Relaxed structures from a DFT study of the L12 Al3Sc(111) / 4 atomic planes of rock-salt TiN(001) / L12 Al3Sc(111) junction

They can include metastable forms and reference structures, such as a clean host or a free molecule. Learned potentials proposed many of the starting structures, and made any amorphous part.

The stack (90 Al, 40 N, 30 Sc and 40 Ti atoms), relaxed in r2SCAN under constraints:
200
Lattice="5.848 0 0 -2.924 14.9978 0 0 0 44" pbc="T T F"
Al 0.013 2.374 6.5
Sc 2.937 2.374 6.5
Al 1.475 4.873 6.5
Al 4.399 4.873 6.5
Sc 0.013 7.373 6.5
Al 2.937 7.373 6.5
Al -1.449 9.873 6.5
Al 1.475 9.873 6.5
Al 0.013 12.372 6.5
Sc 2.937 12.372 6.5
Al -1.449 14.872 6.5
Al 1.475 14.872 6.5
Sc 0.013 0.707 8.855
Al 2.937 0.707 8.855
Al 1.475 3.206 8.855
Al 4.399 3.206 8.855
Al 0.013 5.706 8.855
Sc 2.937 5.706 8.855
Al -1.449 8.205 8.855
Al 1.475 8.205 8.855
Sc 0.013 10.705 8.855
Al 2.937 10.705 8.855
Al -1.449 13.205 8.855
Al 1.475 13.205 8.855
Al 1.475 1.549 11.192
Al 4.406 1.549 11.191
Al 2.941 4.075 11.228
Al -1.442 11.521 11.198
Al 1.475 11.521 11.198
Sc 0.017 14.04 11.213
Al 2.941 14.041 11.199
Sc 0.017 4.045 11.258
Al 1.479 6.544 11.254
Al 4.404 6.543 11.253
Al 0.017 9.032 11.263
Sc 2.941 9.025 11.263
Sc 2.944 2.401 13.498
Al 0.02 12.322 13.515
Sc 2.944 12.329 13.513
Al -1.442 14.892 13.541
Al 1.48 14.892 13.54
Al 0.02 2.361 13.623
Al -1.446 9.855 13.635
Al 1.483 9.855 13.634
Al 1.475 4.875 13.663
Al 4.412 4.876 13.662
Sc 0.02 7.358 13.668
Al 2.944 7.378 13.703
Al -1.351 13.246 15.68
Al 1.39 13.25 15.68
Al 1.47 3.102 15.89
Al 4.418 3.1 15.89
Sc 0.022 0.521 16.015
Al 2.946 0.692 15.951
Al -1.49 8.326 16.025
Al 1.528 8.321 16.024
Sc 2.948 5.667 16.142
Sc 0.022 10.882 16.075
Al 0.027 5.604 16.447
Al 2.948 10.986 16.363
N 0.025 11.435 18.445
N 2.949 14.59 18.423
N 0.024 5.528 18.528
N 2.95 5.529 18.482
N 2.948 11.487 18.463
Ti -1.427 13.02 18.476
Ti 1.479 13.017 18.474
Ti 1.518 1.065 18.575
Ti 4.381 1.066 18.581
N 0.026 2.54 18.619
N 2.949 2.533 18.623
Ti 1.493 4.007 18.598
Ti 4.407 4.013 18.594
Ti 1.497 7.039 18.646
Ti 4.401 7.04 18.639
Ti -1.437 9.922 18.62
Ti 1.486 9.924 18.619
N 0.025 14.505 18.588
N 0.024 8.471 18.666
N 2.95 8.5 18.696
Ti 0.027 11.505 20.611
Ti 2.947 11.505 20.616
N -1.439 13.006 20.587
N 1.49 13.004 20.589
Ti 0.027 14.5 20.64
Ti 2.949 14.505 20.585
N 1.485 1.009 20.664
N 4.414 1.009 20.665
Ti 0.025 2.522 20.684
Ti 2.95 2.521 20.7
N 1.491 4.019 20.677
N 4.409 4.02 20.678
Ti 0.023 5.515 20.68
Ti 2.952 5.516 20.672
N 1.491 7.007 20.725
N 4.409 7.009 20.738
Ti 0.024 8.505 20.742
N -1.434 10.012 20.714
N 1.485 10.009 20.713
Ti 2.952 8.511 20.754
Ti -1.438 13.008 22.75
Ti 1.485 1.005 22.832
Ti 4.414 1.006 22.824
N 0.029 2.501 22.827
N 2.947 2.502 22.828
Ti 1.487 4 22.804
Ti 4.412 3.999 22.821
N 0.023 5.512 22.839
N 2.952 5.512 22.84
N 0.028 11.51 22.79
N 2.948 11.507 22.789
Ti 1.489 13.014 22.761
N 0.023 14.512 22.778
N 2.952 14.509 22.766
Ti 1.487 7.019 22.862
Ti 4.412 7.014 22.918
N 0.023 8.515 22.913
N 2.953 8.513 22.916
Ti -1.434 10.014 22.886
Ti 1.487 10.014 22.891
N -1.437 13.019 24.808
N 1.489 13.048 24.837
Ti 0.03 2.508 24.911
Ti 2.944 2.514 24.907
N 1.488 3.988 24.881
N 4.411 3.983 24.887
Ti 0.056 5.457 24.922
Ti 2.919 5.458 24.929
N 1.488 7.014 24.914
Ti 0.026 11.594 24.884
Ti 2.95 11.596 24.884
Ti 0.017 14.479 24.858
Ti 2.96 14.478 24.864
N 1.487 0.991 25.022
N 4.413 0.993 24.975
Ti 0.035 8.502 25.028
Ti 2.941 8.499 25.026
N -1.435 10.031 25.04
N 4.412 6.93 25.08
N 1.488 10.083 25.058
Al 4.409 0.911 27.056
Al -1.437 10.529 27.143
Sc 1.487 0.846 27.361
Sc 1.489 10.626 27.427
Sc 4.412 5.985 27.493
Al -0.017 13.189 27.479
Al 2.999 13.184 27.478
Al 0.016 3.409 27.619
Al 2.964 3.406 27.618
Al 1.488 5.816 27.556
Al 0.119 8.258 27.822
Al 2.862 8.261 27.822
Al 0.02 1.632 29.843
Al 2.958 1.633 29.843
Al -1.435 14.129 29.8
Sc 1.489 14.147 29.837
Al 4.413 4.148 29.885
Al 0.024 11.651 29.868
Al 2.955 11.651 29.867
Sc 1.489 4.108 30.007
Al 0.029 6.616 29.964
Al 2.949 6.615 29.963
Sc -1.436 9.177 29.991
Al 1.488 9.184 29.989
Sc 4.413 2.462 32.247
Sc -1.436 12.48 32.24
Al 1.489 12.472 32.242
Al 1.489 2.432 32.277
Al 0.023 4.958 32.314
Al 2.955 4.958 32.313
Al -1.435 7.464 32.306
Sc 1.489 7.465 32.292
Al 0.03 9.983 32.306
Al 2.947 9.983 32.306
Al -2.898 14.961 32.252
Al 0.027 14.96 32.251
Sc 1.489 0.798 34.651
Al 4.413 0.798 34.651
Al 0.027 3.298 34.651
Al 2.951 3.298 34.651
Al 1.489 5.798 34.651
Sc 4.413 5.798 34.651
Al 0.027 8.297 34.651
Al 2.951 8.297 34.651
Al -1.435 10.797 34.651
Sc 1.489 10.797 34.651
Al 0.027 13.296 34.651
Al 2.951 13.296 34.651
Al 0.027 1.631 37.005
Al 2.951 1.631 37.005
Sc 1.489 4.131 37.005
Al 4.413 4.131 37.005
Al 0.027 6.63 37.005
Al 2.951 6.63 37.005
Sc -1.435 9.13 37.005
Al 1.489 9.13 37.005
Al 0.027 11.629 37.005
Al 2.951 11.629 37.005
Al -1.435 14.129 37.005
Sc 1.489 14.129 37.005

The stack (90 Al, 40 N, 30 Sc and 40 Ti atoms), relaxed in r2SCAN under constraints:
200
Lattice="5.848 0 0 -2.924 14.9978 0 0 0 44" pbc="T T F"
Al 1.462 0.836 6.5
Al 4.386 0.836 6.5
Sc 0 3.336 6.5
Al 2.924 3.336 6.5
Al 1.462 5.836 6.5
Al 4.386 5.836 6.5
Al 0 8.335 6.5
Sc 2.924 8.335 6.5
Al -1.462 10.835 6.5
Al 1.462 10.835 6.5
Sc 0 13.334 6.5
Al 2.924 13.334 6.5
Al 0 1.669 8.855
Sc 2.924 1.669 8.855
Al 1.462 4.169 8.855
Al 4.386 4.169 8.855
Sc 0 6.668 8.855
Al 2.924 6.668 8.855
Al -1.462 9.168 8.855
Al 1.462 9.168 8.855
Al 0 11.667 8.855
Sc 2.924 11.667 8.855
Al -1.462 14.167 8.855
Al 1.462 14.167 8.855
Al 2.925 0.035 11.226
Al 1.462 2.506 11.248
Al 4.388 2.505 11.248
Al -1.457 7.485 11.202
Al 1.459 7.484 11.202
Sc 0.001 10.001 11.218
Al 2.924 10.002 11.203
Al -1.465 12.507 11.192
Al 1.466 12.507 11.191
Sc 0.001 0.007 11.256
Al 0.001 4.998 11.259
Sc 2.925 4.985 11.264
Al 0.002 8.289 13.529
Sc 2.926 8.292 13.522
Sc 0.001 13.354 13.496
Al 1.467 5.818 13.636
Al 4.385 5.818 13.634
Al -1.458 10.848 13.552
Al 1.461 10.848 13.551
Al 2.925 13.317 13.613
Al 1.455 0.836 13.657
Al 4.396 0.836 13.658
Sc 0.002 3.323 13.651
Al 2.926 3.334 13.702
Al -1.376 9.212 15.71
Al 1.38 9.212 15.708
Al -1.472 14.066 15.869
Al 1.473 14.066 15.868
Al 1.508 4.266 16.016
Al 4.345 4.265 16.011
Sc 2.924 11.506 16.019
Al 0 11.658 15.959
Sc 2.924 1.607 16.139
Sc 0 6.835 16.076
Al 0.001 1.532 16.45
Al 2.926 6.922 16.351
N -0.002 1.421 18.523
N 2.921 1.43 18.476
N -0.001 7.36 18.458
N 2.92 7.41 18.482
Ti -1.457 8.936 18.521
Ti 1.452 8.936 18.503
N 2.922 10.487 18.479
Ti 1.467 2.944 18.621
Ti 4.374 2.946 18.616
N -0.003 4.38 18.638
Ti 1.461 5.848 18.61
Ti 4.383 5.842 18.611
N 0 10.412 18.645
Ti 1.429 11.947 18.628
Ti -1.433 11.952 18.624
N -0.003 13.422 18.649
N 2.923 13.419 18.637
Ti -1.458 14.895 18.596
Ti 1.454 14.899 18.597
N 2.921 4.411 18.669
Ti 0 7.429 20.627
Ti 2.919 7.429 20.635
N -1.467 8.915 20.642
Ti 2.92 10.407 20.649
Ti -0.003 1.416 20.658
Ti 2.922 1.417 20.652
N 1.462 2.908 20.713
N 4.381 2.909 20.711
Ti -0.004 4.405 20.713
Ti 2.92 4.409 20.725
N 1.456 5.923 20.678
N 4.385 5.922 20.676
N 1.462 8.917 20.654
Ti 0 10.4 20.705
N -1.468 11.906 20.717
N 1.462 11.908 20.716
Ti -0.004 13.416 20.729
Ti 2.921 13.418 20.71
N -1.462 14.916 20.681
N 1.457 14.917 20.678
N -0.006 1.423 22.816
N 2.923 1.422 22.818
N -0.006 4.413 22.849
Ti 1.458 5.911 22.819
Ti 4.383 5.913 22.8
N -0.001 7.423 22.812
N 2.918 7.421 22.813
Ti -1.469 8.929 22.824
Ti -1.465 14.924 22.816
Ti 1.459 14.92 22.805
Ti 1.458 2.916 22.872
Ti 4.381 2.914 22.878
N 2.923 4.412 22.851
Ti 1.46 8.922 22.88
N -0.002 10.414 22.887
N 2.917 10.412 22.875
Ti -1.469 11.9 22.902
Ti 1.46 11.9 22.894
N -0.006 13.407 22.853
N 2.923 13.406 22.851
Ti -0.012 1.387 24.908
Ti 2.929 1.385 24.913
Ti -0.011 4.434 24.934
Ti 2.925 4.43 24.932
N 1.457 5.91 24.893
N 4.382 5.908 24.881
Ti -0.035 7.377 24.905
Ti 2.951 7.382 24.901
N -1.468 8.918 24.884
Ti -0.004 13.487 24.918
Ti 2.919 13.481 24.919
N -1.466 14.949 24.892
N 1.459 14.918 24.86
N 1.457 2.91 25.007
N 1.457 8.842 25.05
Ti -0.012 10.393 25.008
Ti 2.927 10.393 25.026
N 1.459 11.919 25.048
N 4.382 2.901 25.053
N -1.468 11.969 25.071
Al 1.455 2.798 27.079
Al 1.454 12.406 27.178
Sc 4.38 2.724 27.39
Al 2.959 0.066 27.518
Al 5.796 0.064 27.513
Sc 1.457 7.821 27.51
Sc -1.468 12.493 27.453
Al -1.467 7.67 27.57
Al 0.005 5.261 27.66
Al 2.908 5.262 27.661
Al -0.092 10.116 27.819
Al 3.001 10.116 27.821
Al 4.379 0.996 29.827
Sc 1.454 1.007 29.877
Al 0.002 3.494 29.872
Al 2.909 3.494 29.871
Al 1.456 6.011 29.916
Al -0.005 13.51 29.894
Al 2.914 13.51 29.893
Sc 4.38 5.973 30.033
Al -0.009 8.479 29.977
Al 2.92 8.479 29.977
Al -1.469 11.039 30
Sc 1.454 11.036 30.006
Al -0.005 1.824 32.281
Al 2.917 1.824 32.281
Sc 1.456 4.323 32.273
Al 4.38 4.295 32.302
Al -0.003 6.821 32.336
Al 2.915 6.821 32.337
Sc -1.468 9.327 32.31
Al 1.457 9.326 32.325
Al -0.01 11.843 32.326
Al 2.922 11.843 32.326
Al -1.468 14.33 32.269
Sc 1.456 14.342 32.265
Al -0.004 0.161 34.673
Al 2.92 0.161 34.673
Al 1.458 2.66 34.673
Sc 4.382 2.66 34.673
Al -0.004 5.16 34.673
Al 2.92 5.16 34.673
Al -1.466 7.66 34.673
Sc 1.458 7.66 34.673
Al -0.004 10.159 34.673
Al 2.92 10.159 34.673
Sc -1.466 12.659 34.673
Al 1.458 12.659 34.673
Sc 1.458 0.993 37.028
Al 4.382 0.993 37.028
Al -0.004 3.493 37.028
Al 2.92 3.493 37.028
Al 1.458 5.992 37.028
Sc 4.382 5.992 37.028
Al -0.004 8.492 37.028
Al 2.92 8.492 37.028
Al -1.466 10.992 37.028
Sc 1.458 10.992 37.028
Al -0.004 13.491 37.028
Al 2.92 13.491 37.028

The stack (87 Al, 40 N, 29 Sc and 40 Ti atoms), relaxed in r2SCAN under constraints:
196
Lattice="5.848 0 0 -2.924 14.9978 0 0 0 44" pbc="T T F"
Al 1.462 0.836 6.5
Al 4.386 0.836 6.5
Sc 0 3.336 6.5
Al 2.924 3.336 6.5
Al 1.462 5.836 6.5
Al 4.386 5.836 6.5
Al 0 8.335 6.5
Sc 2.924 8.335 6.5
Al -1.462 10.835 6.5
Al 1.462 10.835 6.5
Sc 0 13.334 6.5
Al 2.924 13.334 6.5
Al 0 1.669 8.855
Sc 2.924 1.669 8.855
Al 1.462 4.169 8.855
Al 4.386 4.169 8.855
Sc 0 6.668 8.855
Al 2.924 6.668 8.855
Al -1.462 9.168 8.855
Al 1.462 9.168 8.855
Al 0 11.667 8.855
Sc 2.924 11.667 8.855
Al -1.462 14.167 8.855
Al 1.462 14.167 8.855
Sc 0.002 0.022 11.109
Al -1.447 12.476 11.132
Al 1.451 12.475 11.133
Al 2.925 0.044 11.178
Al 1.441 2.533 11.271
Al 4.409 2.534 11.271
Al 0.001 5.001 11.34
Al -1.438 7.485 11.292
Al 1.44 7.485 11.292
Sc 0 9.992 11.295
Al 2.925 10.017 11.265
Sc 2.924 5.021 11.356
Al 2.926 13.29 13.222
Al 1.405 0.728 13.494
Al 4.452 0.727 13.493
Sc 0.003 13.303 13.45
Al 2.927 3.12 13.589
Sc 2.925 8.351 13.632
Al -1.486 10.893 13.719
Al 1.493 10.895 13.715
Al 0.001 8.37 13.841
Al 1.413 5.859 13.887
Al 4.443 5.859 13.879
Sc 0.003 3.233 13.988
Sc 2.935 0.96 15.843
Sc 2.942 12.88 15.874
Al 2.937 4.064 16.038
Al 2.936 6.862 16.034
Al 0.013 10.17 16.05
Al 0.012 0.905 16.085
Al 2.942 9.919 16.12
Al 0.017 12.911 16.248
N 2.94 3.961 18.032
N 2.94 6.939 18.003
N 2.938 0.948 18.077
Ti 1.449 2.466 18.117
Ti 4.427 2.465 18.127
N 0.014 3.953 18.095
N 0.013 6.93 18.068
N 0.014 9.92 18.068
N 2.942 9.889 18.133
N 2.94 12.938 18.106
N 0.014 0.966 18.167
Ti 1.425 5.437 18.153
Ti 4.453 5.442 18.15
Ti -1.41 8.408 18.179
Ti 1.443 8.408 18.186
Ti -1.455 11.432 18.172
Ti 1.485 11.434 18.168
N 0.015 12.951 18.227
Ti 1.495 14.448 18.169
Ti -1.465 14.453 18.171
Ti 2.938 0.949 20.191
Ti 0.015 0.96 20.234
N 1.482 2.443 20.218
N 4.394 2.442 20.218
Ti 0.015 3.937 20.241
Ti 2.937 3.929 20.176
N 1.481 5.437 20.184
N 4.396 5.439 20.186
Ti 0.013 6.936 20.243
Ti 2.94 6.938 20.187
N -1.447 8.439 20.224
N 1.475 8.438 20.214
Ti 0.015 9.947 20.213
Ti 2.939 9.939 20.232
Ti 2.937 12.929 20.23
N -1.45 11.438 20.274
N 1.479 11.437 20.276
Ti 0.015 12.934 20.262
N -1.448 14.445 20.253
N 1.477 14.445 20.255
N 2.935 3.94 22.344
Ti 1.481 5.432 22.302
Ti 4.395 5.43 22.325
N 2.94 6.941 22.345
Ti 1.477 8.448 22.338
N 0.017 0.952 22.374
N 2.935 0.952 22.368
Ti 1.479 2.447 22.404
Ti 4.397 2.453 22.385
N 0.017 3.941 22.36
N 0.011 6.94 22.358
Ti -1.45 8.444 22.395
N 0.013 9.935 22.41
N 2.938 9.936 22.406
Ti -1.451 11.422 22.444
N 0.017 12.931 22.395
N 2.935 12.931 22.394
Ti -1.449 14.44 22.409
Ti 1.477 14.451 22.418
Ti 1.477 11.429 22.46
Ti 0.036 0.963 24.444
Ti 0.021 3.969 24.447
N 1.477 5.438 24.382
N 4.399 5.443 24.411
Ti 0.043 6.906 24.418
Ti 2.907 6.903 24.426
N 1.475 8.425 24.407
Ti 2.917 0.97 24.45
N 4.4 2.464 24.502
Ti 2.93 3.97 24.458
Ti 0.026 9.891 24.545
Ti 2.924 9.894 24.531
Ti 0.013 12.96 24.469
Ti 2.936 12.963 24.476
N -1.447 14.437 24.505
N 1.474 14.497 24.508
N 1.476 2.457 24.574
N -1.45 8.357 24.566
N -1.448 11.413 24.557
N 1.475 11.46 24.607
Al 1.485 14.64 26.499
Al 4.396 2.441 26.592
Al -1.451 11.62 26.599
Al -1.441 14.355 26.587
Sc 1.472 2.286 26.895
Sc 1.475 11.857 26.922
Sc 4.397 7.247 27.046
Al 1.473 7.117 27.093
Al 0.007 4.754 27.192
Al 2.936 4.756 27.19
Al 0.118 9.51 27.337
Al 2.829 9.51 27.335
Al 1.47 0.481 29.27
Al 0.018 13.004 29.31
Al 2.926 13.005 29.309
Sc 4.394 0.496 29.36
Al 0.001 2.956 29.368
Al 2.942 2.957 29.369
Al 4.396 5.477 29.439
Sc 1.472 5.441 29.547
Al 0.007 7.938 29.505
Al 2.937 7.938 29.504
Sc -1.452 10.514 29.484
Al 1.472 10.509 29.505
Sc -1.451 13.813 31.725
Al 1.473 13.794 31.742
Al 0.015 1.29 31.769
Al 2.93 1.29 31.769
Al 1.472 3.757 31.804
Sc 4.397 3.783 31.765
Al 0.007 6.287 31.841
Al 2.94 6.288 31.84
Al -1.451 8.804 31.822
Sc 1.473 8.799 31.814
Al 0.017 11.325 31.805
Al 2.929 11.325 31.805
Sc 1.474 2.129 34.164
Al 4.398 2.129 34.164
Al 0.012 4.628 34.164
Al 2.936 4.628 34.164
Al 1.474 7.128 34.164
Sc 4.398 7.128 34.164
Al 0.012 9.628 34.164
Al 2.936 9.628 34.164
Al -1.45 12.127 34.164
Sc 1.474 12.127 34.164
Al 0.012 14.627 34.164
Al 2.936 14.627 34.164
Al 1.474 0.462 36.519
Sc 4.398 0.462 36.519
Al 0.012 2.961 36.519
Al 2.936 2.961 36.519
Sc 1.474 5.461 36.519
Al 4.398 5.461 36.519
Al 0.012 7.961 36.519
Al 2.936 7.961 36.519
Sc -1.45 10.46 36.519
Al 1.474 10.46 36.519
Al 0.012 12.96 36.519
Al 2.936 12.96 36.519

One of the parted halves (45 Al, 40 N, 15 Sc and 40 Ti atoms), relaxed in r2SCAN with the first 24 atoms held:
140
Lattice="5.848 0 0 -2.924 14.9978 0 0 0 44" pbc="T T F"
Al 1.462 0.836 6.5
Al 4.386 0.836 6.5
Sc 0 3.336 6.5
Al 2.924 3.336 6.5
Al 1.462 5.836 6.5
Al 4.386 5.836 6.5
Al 0 8.335 6.5
Sc 2.924 8.335 6.5
Al -1.462 10.835 6.5
Al 1.462 10.835 6.5
Sc 0 13.334 6.5
Al 2.924 13.334 6.5
Al 0 1.669 8.855
Sc 2.924 1.669 8.855
Al 1.462 4.169 8.855
Al 4.386 4.169 8.855
Sc 0 6.668 8.855
Al 2.924 6.668 8.855
Al -1.462 9.168 8.855
Al 1.462 9.168 8.855
Al 0 11.667 8.855
Sc 2.924 11.667 8.855
Al -1.462 14.167 8.855
Al 1.462 14.167 8.855
Sc 0.002 0.002 11.216
Al 2.926 0.003 11.2
Al 1.467 2.509 11.192
Al 4.385 2.51 11.192
Al 0.002 5.033 11.229
Al -1.462 7.504 11.25
Al 1.466 7.504 11.249
Al -1.463 12.483 11.199
Al 1.467 12.483 11.199
Sc 2.926 5.006 11.258
Sc 0.003 9.983 11.266
Al 2.926 9.994 11.258
Al 1.463 0.849 13.545
Al 4.392 0.849 13.545
Sc 0.004 3.356 13.5
Sc 0.004 13.289 13.515
Al 2.928 13.284 13.521
Al 2.928 3.32 13.619
Al -1.454 10.814 13.636
Al 1.461 10.814 13.637
Al 1.474 5.834 13.665
Al 4.38 5.834 13.664
Al 0.004 8.334 13.708
Sc 2.928 8.32 13.651
Al -1.542 14.204 15.698
Al 1.55 14.204 15.698
Al 1.475 4.059 15.885
Al 4.381 4.06 15.886
Sc 2.928 1.493 16.009
Al 0.005 1.65 15.952
Al -1.419 9.262 16.022
Al 1.427 9.263 16.021
Sc 0.004 6.606 16.143
Sc 2.928 11.829 16.066
Al 0.006 11.919 16.342
Al 2.929 6.538 16.451
N 2.928 0.509 18.466
N 0.004 6.444 18.497
N 0.004 12.424 18.489
N 2.928 12.368 18.46
Ti -1.465 13.946 18.481
Ti 1.475 13.944 18.479
N 0.004 0.428 18.628
Ti 1.437 1.978 18.605
Ti 4.42 1.978 18.606
Ti 1.46 4.926 18.597
Ti 4.395 4.926 18.596
N 2.928 6.437 18.552
Ti -1.449 7.956 18.623
Ti 1.457 7.956 18.623
Ti -1.457 10.852 18.6
Ti 1.465 10.852 18.599
N 0.004 3.448 18.657
N 2.928 3.453 18.654
N 0.004 9.424 18.688
N 2.928 9.389 18.661
Ti 2.928 0.426 20.638
Ti 0.004 12.438 20.641
Ti 2.928 12.434 20.631
N -1.455 13.927 20.617
N 1.464 13.927 20.616
Ti 0.004 0.415 20.693
N 1.469 1.93 20.678
N 4.388 1.93 20.678
Ti 0.004 3.442 20.741
Ti 2.928 3.449 20.724
N 1.464 4.937 20.696
N 4.393 4.938 20.696
Ti 0.004 6.431 20.69
Ti 2.928 6.432 20.702
N -1.455 7.926 20.712
N 1.463 7.926 20.712
Ti 0.004 9.43 20.747
Ti 2.928 9.422 20.735
N -1.46 10.934 20.682
N 1.468 10.934 20.682
N 0.004 0.428 22.818
N 2.928 0.426 22.805
Ti 1.467 1.924 22.81
Ti 4.39 1.924 22.809
Ti 1.466 4.939 22.835
Ti 4.391 4.939 22.835
N 0.004 6.432 22.844
N 2.928 6.431 22.842
Ti -1.459 7.926 22.846
Ti 1.467 7.926 22.846
Ti -1.46 10.941 22.815
Ti 1.469 10.941 22.815
N 0.004 12.433 22.797
N 2.928 12.435 22.796
Ti -1.458 13.925 22.789
Ti 1.467 13.926 22.791
N 0.004 3.432 22.859
N 2.928 3.429 22.858
N 0.004 9.433 22.864
N 2.928 9.435 22.861
Ti 0.004 0.423 24.816
Ti 2.928 0.425 24.815
Ti 0.005 3.429 24.845
Ti 2.928 3.422 24.847
Ti 0.004 12.44 24.812
Ti 2.928 12.437 24.813
Ti 0.004 6.43 24.854
Ti 2.928 6.431 24.853
Ti 0.004 9.436 24.853
Ti 2.928 9.441 24.854
N 1.468 1.924 24.997
N 4.388 1.923 24.996
N 1.466 4.927 25.017
N 4.391 4.927 25.018
N -1.457 7.934 25.023
N 1.465 7.934 25.023
N -1.458 10.94 24.998
N 1.467 10.94 24.999
N -1.456 13.93 24.977
N 1.465 13.93 24.977

One of the parted halves (45 Al and 15 Sc atoms), relaxed in r2SCAN with the first 24 atoms held:
60
Lattice="5.848 0 0 -2.924 14.9978 0 0 0 44" pbc="T T F"
Sc 1.47 1.695 34.661
Al 4.394 1.695 34.661
Al 0.008 4.195 34.661
Al 2.932 4.195 34.661
Al 1.47 6.694 34.661
Sc 4.394 6.694 34.661
Al 0.008 9.194 34.661
Al 2.932 9.194 34.661
Al -1.454 11.694 34.661
Sc 1.47 11.694 34.661
Al 0.008 14.193 34.661
Al 2.932 14.193 34.661
Al 1.47 0.028 37.016
Sc 4.394 0.028 37.016
Al 0.008 2.528 37.016
Al 2.932 2.528 37.016
Sc 1.47 5.027 37.016
Al 4.394 5.027 37.016
Al 0.008 7.527 37.016
Al 2.932 7.527 37.016
Sc -1.454 10.027 37.016
Al 1.47 10.027 37.016
Al 0.008 12.526 37.016
Al 2.932 12.526 37.016
Al 4.388 1.731 27.455
Al -0.028 4.185 27.459
Al 2.962 4.183 27.464
Al 1.464 6.731 27.455
Al 0.038 9.183 27.464
Al 2.896 9.185 27.459
Al -1.46 11.729 27.456
Al -0.028 14.184 27.459
Al 2.962 14.182 27.464
Sc 1.466 1.703 27.611
Sc 4.39 6.703 27.611
Sc 1.466 11.702 27.611
Al 1.468 0.006 29.898
Al -0.02 2.545 29.897
Al 2.956 2.546 29.896
Al 4.392 5.005 29.898
Al 0.032 7.545 29.896
Al 2.904 7.545 29.897
Al 1.468 10.005 29.898
Al -0.02 12.544 29.897
Al 2.956 12.544 29.896
Sc 4.392 0.033 29.951
Sc 1.468 5.032 29.95
Sc -1.456 10.031 29.951
Al 0.011 0.866 32.293
Al 2.927 0.866 32.293
Al 1.469 3.359 32.293
Sc 4.393 3.364 32.283
Al 0.003 5.865 32.293
Al 2.935 5.866 32.292
Al -1.455 8.359 32.293
Sc 1.469 8.363 32.283
Al 0.011 10.865 32.293
Al 2.927 10.864 32.293
Sc -1.455 13.362 32.283
Al 1.469 13.358 32.293
